Relaxed structures from a DFT study of the Al vacancy at the threading screw (c-type) dislocation in AlN (P63mc)

They can include metastable forms and reference structures, such as a clean host or a free molecule. Learned potentials proposed many of the starting structures, and made any amorphous part.

The defect in the dipole's cell (Al335N336, net moment 1 μB), relaxed in r2SCAN:
671
Lattice="17.0646 -18.8737 2.4891 20.2065 18.8737 -2.4891 0 0 9.9566" pbc="T T T"
N 26.641 11.675 -1.408
N 17.353 11.707 -1.335
N 15.792 14.402 -1.323
N 20.446 11.702 -1.204
N 23.547 11.692 -1.23
N 18.881 14.426 -1.096
Al 14.229 9.908 -1.038
N 21.992 14.407 -1.042
Al 26.67 9.871 -0.863
Al 15.802 7.234 -0.833
Al 17.342 9.908 -0.775
Al 15.771 12.593 -0.845
N 20.423 17.115 -0.782
Al 18.899 7.2 -0.654
Al 25.121 7.177 -0.741
Al 20.449 9.894 -0.655
Al 23.56 9.883 -0.687
Al 25.114 12.574 -0.668
Al 17.352 4.509 -0.565
Al 22.01 7.188 -0.623
Al 18.885 12.6 -0.625
Al 22 12.586 -0.57
Al 20.459 4.498 -0.474
Al 23.579 4.483 -0.525
Al 17.311 15.298 -0.508
Al 20.436 15.282 -0.382
Al 22.029 1.801 -0.238
N 34.335 1.782 -0.193
N 4.908 4.512 -0.104
Al 1.788 0.884 0.105
Al 4.89 0.886 0.097
N 7.978 4.622 0.093
Al 14.125 -0.925 0.196
Al 26.647 -0.943 0.203
Al 35.938 0.872 0.172
N 31.151 1.776 0.164
N 9.331 2.079 0.169
Al 7.936 0.934 0.251
N 32.807 4.477 0.261
Al 32.75 0.861 0.363
N 9.599 7.221 0.39
Al 15.773 -3.582 0.49
Al 25.098 -3.586 0.479
Al 29.685 -1.205 0.45
Al 6.452 3.603 0.481
N 11.16 9.913 0.524
N 11.066 -4.506 0.606
N 29.788 -4.494 0.644
N 11.158 4.513 0.581
Al 11.063 1.502 0.666
N 29.722 4.481 0.732
N 12.711 7.218 0.748
Al 12.668 -3.531 0.825
Al 7.981 6.36 0.799
Al 26.625 -6.298 0.854
Al 28.125 -3.672 0.876
Al 9.448 3.778 0.877
N 28.191 7.179 0.897
N 14.26 9.919 0.865
N 31.436 -1.767 0.99
N 12.873 1.966 1.034
Al 31.302 3.49 0.985
N 26.635 9.869 1.037
N 7.974 -4.492 1.064
N 26.632 4.477 1.138
N 14.284 4.562 1.089
N 15.818 7.222 1.068
N 17.358 9.918 1.126
N 15.8 12.638 1.054
Al 11.131 -6.291 1.187
Al 29.74 -6.27 1.249
N 9.553 -1.743 1.23
N 28.197 1.747 1.25
Al 11.12 6.316 1.156
N 18.903 7.191 1.248
N 25.09 7.178 1.157
N 20.45 9.899 1.246
N 23.544 9.892 1.214
N 25.09 12.592 1.235
Al 9.572 -9.001 1.335
N 17.351 4.479 1.336
Al 29.78 6.267 1.311
N 21.999 7.183 1.279
Al 12.674 9.014 1.301
N 18.902 12.618 1.275
N 21.996 12.603 1.33
N 4.893 -4.478 1.354
N 20.45 4.474 1.428
N 23.552 4.468 1.378
N 17.352 15.331 1.385
Al 9.562 -3.625 1.52
Al 31.282 -3.539 1.539
N 6.42 -1.776 1.535
Al 28.222 8.97 1.481
Al 14.222 11.711 1.455
N 20.445 15.309 1.517
Al 8.014 -6.307 1.561
N 15.776 1.752 1.572
N 25.102 1.76 1.563
Al 28.212 3.601 1.595
Al 12.706 3.688 1.551
Al 14.237 6.354 1.565
Al 15.785 9.02 1.611
N 3.335 -1.768 1.678
N 34.327 -1.715 1.659
N 18.891 1.769 1.66
N 22.003 1.766 1.665
Al 26.666 6.285 1.651
Al 25.106 8.974 1.725
Al 26.651 11.645 1.674
Al 17.329 11.708 1.74
Al 15.756 14.42 1.724
Al 17.336 6.303 1.805
Al 18.889 8.998 1.794
Al 22 8.987 1.834
Al 23.552 11.68 1.847
Al 6.463 -3.612 1.923
Al 15.777 3.611 1.906
Al 20.446 6.294 1.907
Al 23.557 6.286 1.86
Al 20.441 11.69 1.871
N 17.312 -0.93 1.983
N 20.441 -0.925 1.965
N 23.559 -0.934 1.987
N 1.785 0.927 2.006
N 4.893 0.932 2.003
Al 25.118 3.594 1.958
Al 18.88 14.39 1.982
Al 21.996 14.38 2.034
Al 3.348 -3.6 2.083
N 14.102 -0.976 2.116
N 26.644 -0.961 2.076
Al 29.485 0.826 2.112
N 7.94 0.944 2.116
N 35.932 0.938 2.064
Al 18.89 3.602 2.066
Al 22.004 3.596 2.08
N 18.878 -3.612 2.249
Al 7.874 -0.884 2.229
N 29.612 -0.927 2.212
Al 10.665 -0.716 2.203
Al 14.143 0.948 2.18
Al 26.607 0.883 2.227
N 18.857 -14.379 2.347
N 21.998 -3.611 2.254
Al 4.883 -0.91 2.344
Al 17.325 0.911 2.326
Al 23.555 0.906 2.336
N 32.74 0.963 2.285
Al 20.433 17.075 2.288
N 20.433 -6.293 2.428
N 15.756 -3.62 2.386
N 25.116 -3.618 2.382
Al 1.782 -0.908 2.388
Al 32.702 -0.929 2.358
Al 35.922 -0.903 2.389
Al 20.445 0.909 2.354
N 10.968 1 2.426
N 6.47 3.627 2.388
N 15.728 -14.389 2.458
N 17.306 -11.695 2.529
N 20.422 -11.677 2.488
N 18.871 -8.991 2.521
N 21.982 -8.972 2.544
N 17.318 -6.303 2.49
N 23.552 -6.294 2.513
N 23.523 -11.635 2.599
N 15.759 -9.011 2.642
N 14.186 -11.696 2.718
N 25.106 -8.975 2.717
N 14.208 -6.344 2.696
N 12.639 -3.684 2.731
N 28.21 -3.636 2.742
Al 15.75 -1.769 2.722
Al 18.882 -1.781 2.652
Al 22.001 -1.78 2.658
Al 25.109 -1.78 2.75
Al 3.344 1.784 2.685
N 9.553 3.704 2.737
N 8.026 6.336 2.7
N 26.664 -6.293 2.755
Al 6.429 1.79 2.777
Al 34.375 1.763 2.837
Al 17.308 -15.3 2.9
Al 20.416 -15.293 2.865
N 12.64 -9.001 2.902
Al 20.44 -4.474 2.898
N 31.274 3.618 2.9
Al 18.872 -12.598 3.043
N 11.077 -11.692 3.028
Al 17.333 -4.48 2.961
Al 23.549 -4.473 2.97
Al 28.233 -1.788 3.008
Al 9.491 1.857 3.045
Al 4.905 4.492 2.97
Al 14.195 -15.315 3.088
Al 21.971 -12.579 3.079
Al 20.429 -9.883 3.106
Al 18.885 -7.183 3.066
Al 21.984 -7.168 3.083
N 11.084 -6.308 3.089
N 29.788 -6.246 3.146
N 11.161 6.289 3.058
Al 15.766 -12.607 3.158
Al 17.331 -9.903 3.152
Al 23.521 -9.855 3.211
N 9.535 -8.999 3.234
Al 15.79 -7.212 3.197
Al 14.245 -4.541 3.177
Al 26.638 -4.479 3.231
Al 7.976 4.532 3.223
N 29.737 6.281 3.211
N 12.711 8.987 3.202
Al 14.224 -9.905 3.341
Al 25.087 -7.172 3.251
Al 12.728 -1.959 3.313
Al 32.875 4.5 3.316
Al 12.661 -12.612 3.415
N 9.422 -3.729 3.389
N 12.675 3.534 3.45
N 28.192 8.976 3.382
N 14.267 11.689 3.353
Al 26.638 -9.859 3.457
Al 12.679 -7.209 3.487
N 7.956 -6.335 3.462
N 31.32 -3.405 3.499
Al 31.345 1.9 3.526
N 28.11 3.662 3.482
N 14.252 6.283 3.46
Al 9.567 7.207 3.46
N 15.808 8.989 3.51
Al 11.122 -9.907 3.643
Al 28.194 -7.16 3.555
N 26.622 6.301 3.555
N 25.084 8.982 3.627
Al 11.126 9.908 3.601
N 17.364 11.689 3.639
N 26.634 11.663 3.576
N 15.842 14.379 3.618
Al 11.101 -4.518 3.672
Al 29.734 -4.444 3.695
Al 11.077 4.507 3.678
N 17.35 6.276 3.705
N 18.903 8.983 3.695
N 21.996 8.983 3.736
N 23.547 11.695 3.749
Al 9.566 -7.216 3.848
N 6.425 -3.579 3.833
N 10.962 -1.375 3.797
N 15.791 3.569 3.798
Al 29.754 4.496 3.8
N 20.447 6.276 3.808
N 23.539 6.273 3.763
Al 12.665 7.204 3.837
N 20.453 11.695 3.773
N 29.639 1.184 3.86
N 25.082 3.57 3.865
Al 14.225 9.899 3.943
N 18.91 14.401 3.883
N 22.005 14.405 3.936
N 3.335 -3.572 3.983
N 18.892 3.575 3.965
N 21.991 3.572 3.981
Al 28.22 7.187 3.972
N 7.899 -0.868 4.075
N 14.137 0.87 4.095
N 26.597 0.871 4.099
Al 14.204 4.498 4.142
Al 15.778 7.202 4.144
Al 26.663 9.868 4.119
Al 15.79 12.576 4.128
Al 7.965 -4.598 4.18
Al 9.284 -2.056 4.208
N 4.873 -0.876 4.243
N 17.319 0.878 4.22
N 23.54 0.876 4.236
Al 26.636 4.547 4.243
Al 25.101 7.198 4.24
Al 17.338 9.891 4.203
N 20.473 17.11 4.192
N 1.784 -0.876 4.286
N 32.755 -0.854 4.286
N 35.943 -0.864 4.28
N 20.44 0.881 4.253
Al 12.484 1.779 4.259
Al 28.049 1.978 4.302
Al 18.888 7.193 4.323
Al 20.446 9.889 4.323
Al 23.554 9.889 4.293
Al 25.115 12.578 4.311
Al 4.896 -4.505 4.432
Al 17.321 4.498 4.411
Al 21.999 7.191 4.356
Al 18.894 12.583 4.356
Al 22.003 12.585 4.409
Al 20.442 4.497 4.504
Al 23.552 4.494 4.455
Al 17.349 15.266 4.468
N 15.815 -1.825 4.619
N 18.907 -1.809 4.552
N 22.027 -1.806 4.559
N 25.18 -1.8 4.649
N 3.37 1.811 4.586
Al 15.72 1.806 4.592
Al 20.454 15.277 4.594
Al 6.427 -1.809 4.671
Al 31.189 -1.805 4.654
Al 34.37 -1.796 4.686
N 6.51 1.813 4.679
Al 18.876 1.807 4.728
Al 21.997 1.804 4.744
Al 25.098 1.801 4.67
N 34.42 1.825 4.736
N 17.304 -15.263 4.8
N 20.421 -15.259 4.766
N 20.455 -4.494 4.799
Al 3.338 -1.806 4.761
N 18.874 -12.578 4.944
N 17.339 -4.509 4.861
N 23.586 -4.488 4.873
N 28.421 -1.796 4.874
N 9.689 1.864 4.902
N 4.934 4.504 4.874
N 14.182 -15.267 4.983
N 21.987 -12.563 4.981
N 20.439 -9.879 5.007
N 18.889 -7.194 4.967
N 22.006 -7.177 4.985
Al 20.463 -0.884 5.041
N 15.755 -12.585 5.058
N 17.328 -9.901 5.053
N 23.551 -9.861 5.112
N 15.788 -7.236 5.097
N 14.27 -4.619 5.074
N 26.724 -4.482 5.125
N 12.918 -2.076 5.145
Al 17.36 -0.883 5.054
Al 23.59 -0.882 5.063
Al 26.793 -0.896 5.128
Al 1.812 0.887 5.083
Al 4.929 0.883 5.086
Al 35.983 0.885 5.138
N 8.054 4.524 5.114
Al 17.299 -17.093 5.203
N 14.205 -9.897 5.242
N 25.128 -7.178 5.151
Al 14.315 -0.93 5.222
Al 8.123 0.928 5.182
N 32.856 4.539 5.218
N 12.641 -12.575 5.312
Al 18.9 -3.578 5.327
Al 22.011 -3.573 5.332
Al 18.868 -14.395 5.423
N 26.673 -9.874 5.356
N 12.649 -7.215 5.39
Al 32.944 0.924 5.377
N 31.433 1.929 5.384
N 9.611 7.207 5.359
Al 15.76 -14.403 5.533
N 11.09 -9.902 5.544
N 28.241 -7.184 5.453
Al 20.442 -6.272 5.506
Al 15.799 -3.598 5.452
Al 25.128 -3.561 5.469
Al 6.476 3.586 5.475
N 11.156 9.899 5.501
Al 17.327 -11.701 5.606
Al 20.426 -11.683 5.565
Al 18.884 -8.986 5.597
Al 21.982 -8.966 5.624
Al 17.343 -6.29 5.564
Al 23.55 -6.264 5.593
N 11.09 -4.507 5.572
N 29.846 -4.488 5.59
Al 11.189 -1.496 5.647
N 11.179 4.51 5.572
Al 23.517 -11.657 5.685
Al 15.792 -9.012 5.722
N 29.732 4.5 5.696
N 12.707 7.204 5.734
Al 14.224 -11.695 5.792
Al 25.09 -8.965 5.795
N 9.537 -7.208 5.75
Al 14.269 -6.353 5.789
Al 26.656 -6.256 5.829
Al 28.252 -3.488 5.783
Al 9.579 3.537 5.798
Al 8.02 6.305 5.771
N 14.258 9.905 5.842
Al 12.802 -3.772 5.86
Al 29.806 1.012 5.872
N 28.191 7.193 5.873
Al 12.677 -9.005 5.98
N 9.377 -1.96 6.021
Al 31.373 3.66 6.016
N 14.273 4.496 6.026
N 15.812 7.202 6.041
N 26.645 9.892 6.019
N 15.815 12.604 6.03
Al 11.121 -11.694 6.111
N 7.964 -4.555 6.085
N 28.147 1.847 6.147
N 26.647 4.498 6.148
Al 11.116 6.296 6.146
N 25.094 7.189 6.141
N 17.36 9.903 6.104
Al 11.13 -6.307 6.154
Al 29.737 -6.266 6.218
N 12.691 1.748 6.193
N 18.904 7.189 6.225
N 20.453 9.898 6.225
N 23.548 9.898 6.194
N 25.101 12.604 6.211
Al 9.574 -9.002 6.311
N 4.897 -4.472 6.332
N 17.351 4.483 6.314
Al 29.778 6.286 6.283
N 22.002 7.184 6.258
Al 12.674 9.003 6.28
N 18.905 12.608 6.257
N 22.001 12.605 6.31
N 20.455 4.475 6.406
N 23.558 4.468 6.357
Al 14.222 11.698 6.424
N 17.343 15.308 6.369
Al 9.543 -3.68 6.542
N 31.445 -1.792 6.522
N 15.825 1.78 6.496
Al 12.685 3.629 6.483
Al 14.232 6.311 6.519
Al 28.227 8.983 6.461
N 20.449 15.306 6.494
Al 8.01 -6.346 6.563
Al 31.315 -3.681 6.579
N 34.51 -1.775 6.573
N 6.475 -1.747 6.567
N 25.136 1.748 6.571
N 18.907 1.773 6.631
N 22.017 1.767 6.647
Al 28.237 3.616 6.615
Al 26.671 6.301 6.644
Al 15.782 9.005 6.584
N 3.364 -1.765 6.664
Al 25.113 8.988 6.706
Al 17.334 11.691 6.72
Al 26.673 11.679 6.653
Al 15.765 14.371 6.733
Al 17.337 6.303 6.783
Al 23.562 6.287 6.84
Al 18.892 8.994 6.773
Al 22.004 8.989 6.813
Al 23.561 11.687 6.825
Al 6.472 -3.606 6.902
N 20.463 -0.924 6.944
Al 15.784 3.616 6.884
Al 25.128 3.592 6.939
Al 20.45 6.294 6.886
Al 20.446 11.69 6.851
N 26.755 -0.956 7.031
N 17.356 -0.929 6.961
N 23.586 -0.93 6.961
N 1.817 0.928 6.985
N 4.94 0.934 6.982
N 35.985 0.93 7.043
Al 18.896 3.604 7.04
Al 18.88 14.387 6.957
Al 22.003 14.382 7.012
N 17.315 -17.061 7.103
Al 3.358 -3.598 7.066
N 14.31 -0.939 7.086
N 8.148 0.979 7.103
Al 22.011 3.597 7.061
N 18.893 -3.612 7.229
N 22.011 -3.61 7.232
Al 8.109 -0.943 7.171
Al 33.05 -0.888 7.231
Al 11.58 0.728 7.173
Al 14.372 0.889 7.195
Al 26.739 0.923 7.193
N 32.951 0.934 7.236
N 18.873 -14.376 7.325
Al 4.927 -0.907 7.326
Al 17.364 0.913 7.3
Al 20.461 0.91 7.332
Al 23.581 0.908 7.317
Al 20.439 17.068 7.275
N 15.75 -14.375 7.435
N 20.441 -6.296 7.407
N 15.779 -3.623 7.359
N 25.133 -3.605 7.363
N 11.286 -0.988 7.4
Al 1.816 -0.907 7.369
Al 36.004 -0.912 7.384
N 6.492 3.623 7.372
N 17.316 -11.69 7.507
N 20.433 -11.681 7.467
N 18.878 -8.992 7.499
N 21.992 -8.979 7.524
N 17.327 -6.306 7.466
N 23.56 -6.29 7.492
N 23.548 -11.664 7.583
N 15.766 -9.004 7.623
Al 18.907 -1.781 7.634
Al 22.019 -1.779 7.634
N 14.202 -11.675 7.694
N 25.112 -8.978 7.694
N 14.223 -6.33 7.69
N 26.676 -6.287 7.722
N 12.696 -3.697 7.72
N 28.27 -3.578 7.674
Al 15.821 -1.785 7.743
Al 25.146 -1.761 7.697
Al 3.373 1.785 7.66
Al 6.502 1.773 7.713
N 9.609 3.688 7.704
N 8.039 6.346 7.663
Al 20.433 -15.292 7.842
Al 17.324 -15.294 7.878
N 12.644 -8.991 7.88
Al 17.346 -4.486 7.936
Al 20.45 -4.476 7.876
Al 23.561 -4.468 7.948
N 29.787 0.696 7.874
Al 34.454 1.779 7.864
N 31.294 3.574 7.884
Al 18.881 -12.596 8.022
N 11.086 -11.679 8.012
Al 18.891 -7.185 8.045
Al 12.757 -1.849 8.021
Al 4.917 4.485 7.952
N 11.165 6.311 8.048
Al 14.222 -15.289 8.062
Al 15.776 -12.596 8.135
Al 21.983 -12.587 8.061
Al 17.336 -9.899 8.132
Al 20.435 -9.885 8.084
Al 21.992 -7.172 8.061
N 11.088 -6.282 8.055
N 29.766 -6.28 8.12
Al 28.204 -1.751 8.064
Al 23.534 -9.871 8.188
N 9.539 -8.98 8.213
Al 15.799 -7.207 8.185
Al 25.096 -7.169 8.222
Al 14.273 -4.525 8.204
Al 26.671 -4.46 8.164
Al 31.35 1.723 8.232
Al 8.004 4.546 8.152
N 29.742 6.252 8.185
N 12.714 8.999 8.18
Al 14.231 -9.892 8.322
Al 9.52 1.964 8.292
Al 32.88 4.464 8.323
N 14.263 11.694 8.324
Al 12.685 -12.578 8.4
Al 26.637 -9.875 8.433
N 31.317 -3.674 8.444
N 9.571 -3.526 8.442
N 12.825 3.733 8.353
N 14.292 6.339 8.421
Al 9.569 7.212 8.444
N 28.196 8.966 8.361
Al 12.682 -7.198 8.46
Al 28.182 -7.179 8.536
N 7.995 -6.277 8.459
Al 31.269 -1.819 8.509
N 28.223 3.5 8.515
N 26.652 6.254 8.541
N 15.818 9.009 8.485
Al 11.124 -9.894 8.624
N 29.728 -0.663 8.561
Al 11.147 4.522 8.637
N 25.095 8.972 8.605
Al 11.125 9.906 8.581
Al 11.172 -4.499 8.668
Al 29.7 -4.503 8.703
N 17.363 6.287 8.686
N 23.552 6.265 8.74
N 18.905 8.991 8.675
N 22 8.983 8.715
Al 9.583 -7.196 8.839
N 6.453 -3.563 8.795
N 11.285 1.384 8.771
N 25.112 3.548 8.833
N 15.823 3.583 8.794
Al 29.804 4.464 8.796
N 20.456 6.277 8.786
Al 12.682 7.22 8.803
N 18.913 3.576 8.941
N 3.349 -3.571 8.965
N 14.347 0.874 9.042
N 22.01 3.57 8.96
Al 28.232 7.172 8.956
Al 8.042 -4.492 9.138
N 8.109 -0.865 9.088
N 32.832 -0.921 9.099
N 26.744 0.826 9.102
Al 14.284 4.603 9.14
N 4.923 -0.875 9.22
N 17.374 0.879 9.201
N 20.466 0.88 9.231
N 23.583 0.872 9.213
Al 28.415 1.71 9.25
Al 12.963 2.062 9.177
Al 26.698 4.464 9.206
Al 9.761 -1.775 9.256
N 1.794 -0.881 9.269
N 35.937 -0.888 9.283
Al 4.923 -4.493 9.408
N 18.879 -1.808 9.536
N 22.003 -1.808 9.534
Al 6.526 -1.802 9.587
N 15.737 -1.809 9.646
N 25.111 -1.823 9.599
N 3.34 1.811 9.56
N 6.432 1.828 9.609
Al 15.823 1.813 9.631
Al 25.183 1.781 9.617
N 20.435 -15.258 9.743
Al 3.366 -1.804 9.733
Al 34.34 -1.807 9.7
Al 18.913 1.809 9.714
N 17.317 -15.261 9.779
N 17.313 -4.501 9.84
N 20.439 -4.494 9.778
N 23.56 -4.499 9.849
N 18.876 -12.576 9.923
N 18.877 -7.19 9.947
N 28.11 -2.039 9.932
N 12.554 -1.859 9.88
N 14.205 -15.266 9.964
N 15.758 -12.579 10.036
N 21.991 -12.569 9.961
N 17.32 -9.891 10.033
N 20.435 -9.88 9.986
N 21.995 -7.182 9.962
Al 17.323 -0.88 10.043
Al 20.445 -0.885 10.02
Al 23.558 -0.887 10.04
N 23.546 -9.866 10.086
N 15.763 -7.207 10.083
N 25.109 -7.2 10.124
N 26.658 -4.56 10.068
N 14.191 -4.521 10.096
Al 17.33 -17.09 10.184
N 14.199 -9.897 10.223
N 12.643 -12.599 10.301
N 26.671 -9.874 10.336
Al 18.883 -3.578 10.305
Al 21.994 -3.576 10.31
Al 18.877 -14.393 10.402
N 12.635 -7.207 10.359
N 28.232 -7.189 10.439
Al 15.772 -14.395 10.513
Al 20.427 -11.684 10.543
N 11.089 -9.906 10.523
Al 17.33 -6.282 10.547
Al 20.434 -6.272 10.484
Al 17.327 -11.695 10.585
Al 18.88 -8.983 10.576
Al 21.978 -8.969 10.6
Al 23.539 -6.273 10.568
Al 23.521 -11.66 10.655
Al 15.78 -8.998 10.701
N 9.54 -7.203 10.737
Al 14.223 -11.699 10.775
Al 25.081 -8.976 10.772
Al 14.228 -6.301 10.761
Al 12.673 -8.998 10.958
Al 11.121 -11.704 11.086
N 17.281 -17.071 12.085
